Relaxed structures: P-3m1 CaMg2N2(0001) on F-43m BN(110)

6 cells of CaMg2N2(0001) on 7 of BN(110), with [11-20] along [001]; the film is strained by +2.5% and −2.4% in the plane and +0.1% along its normal. The learned potential PET-MAD placed the film on the substrate, for up to three pairs of terminations. DFT then relaxed up to 6 Å on each side of the interface, with the rest of the substrate held and the rest of the film rigid, and the same atoms of each slab alone.

The strained slab of P-3m1 CaMg2N2(0001) alone (18 Ca, 36 Mg and 36 N atoms), relaxed in r2SCAN+rVV10:
90
Lattice="0 3.6106 0 -17.8714 0 0 0 0 30.24" pbc="T T F"
Mg -16.672 1.593 6.881
Mg -10.714 1.593 6.88
Mg -4.757 1.593 6.881
Mg -13.693 3.397 6.88
Mg -7.736 3.398 6.881
Mg -1.779 3.397 6.881
N -14.669 1.592 7.483
N -8.712 1.592 7.483
N -2.755 1.592 7.483
N -17.648 3.398 7.483
N -11.691 3.398 7.483
N -5.734 3.398 7.483
Ca -12.723 1.591 9.072
Ca -6.766 1.592 9.073
Ca -0.809 1.591 9.073
Ca -15.702 3.398 9.072
Ca -9.745 3.398 9.072
Ca -3.787 3.398 9.073
N -16.747 1.592 10.69
N -10.79 1.591 10.69
N -4.833 1.592 10.69
N -13.769 3.397 10.69
N -7.812 3.397 10.69
N -1.854 3.397 10.69
Mg -14.732 1.592 11.248
Mg -8.775 1.592 11.248
Mg -2.818 1.592 11.249
Mg -17.711 3.397 11.248
Mg -11.754 3.397 11.248
Mg -5.797 3.397 11.249
Mg -16.764 1.592 12.942
Mg -10.807 1.592 12.942
Mg -4.85 1.592 12.942
Mg -13.785 3.397 12.942
Mg -7.828 3.397 12.942
Mg -1.871 3.397 12.942
N -14.745 1.592 13.5
N -8.788 1.592 13.5
N -2.831 1.592 13.5
N -17.724 3.397 13.5
N -11.767 3.397 13.5
N -5.81 3.397 13.5
Ca -12.779 1.591 15.121
Ca -6.822 1.591 15.121
Ca -0.865 1.591 15.121
Ca -15.758 3.396 15.121
Ca -9.801 3.396 15.121
Ca -3.844 3.396 15.121
N -16.77 1.592 16.741
N -10.813 1.592 16.741
N -4.856 1.592 16.741
N -13.791 3.397 16.741
N -7.834 3.397 16.741
N -1.877 3.397 16.741
Mg -14.751 1.591 17.299
Mg -8.794 1.591 17.299
Mg -2.837 1.591 17.299
Mg -17.73 3.397 17.299
Mg -11.773 3.397 17.299
Mg -5.816 3.397 17.299
Mg -16.787 1.591 18.986
Mg -10.829 1.591 18.986
Mg -4.872 1.591 18.986
Mg -13.808 3.396 18.986
Mg -7.851 3.396 18.986
Mg -1.894 3.396 18.986
N -14.769 1.591 19.531
N -8.811 1.591 19.531
N -2.854 1.591 19.531
N -17.747 3.396 19.531
N -11.79 3.396 19.531
N -5.833 3.396 19.531
Ca -12.837 1.593 21.161
Ca -6.88 1.593 21.161
Ca -0.922 1.593 21.161
Ca -15.815 3.399 21.161
Ca -9.858 3.399 21.161
Ca -3.901 3.399 21.161
N -16.853 1.588 22.764
N -10.896 1.588 22.764
N -4.939 1.588 22.764
N -13.874 3.394 22.764
N -7.917 3.394 22.764
N -1.96 3.394 22.764
Mg -14.85 1.588 23.355
Mg -8.892 1.588 23.355
Mg -2.935 1.588 23.355
Mg -17.828 3.394 23.355
Mg -11.871 3.394 23.355
Mg -5.914 3.394 23.355
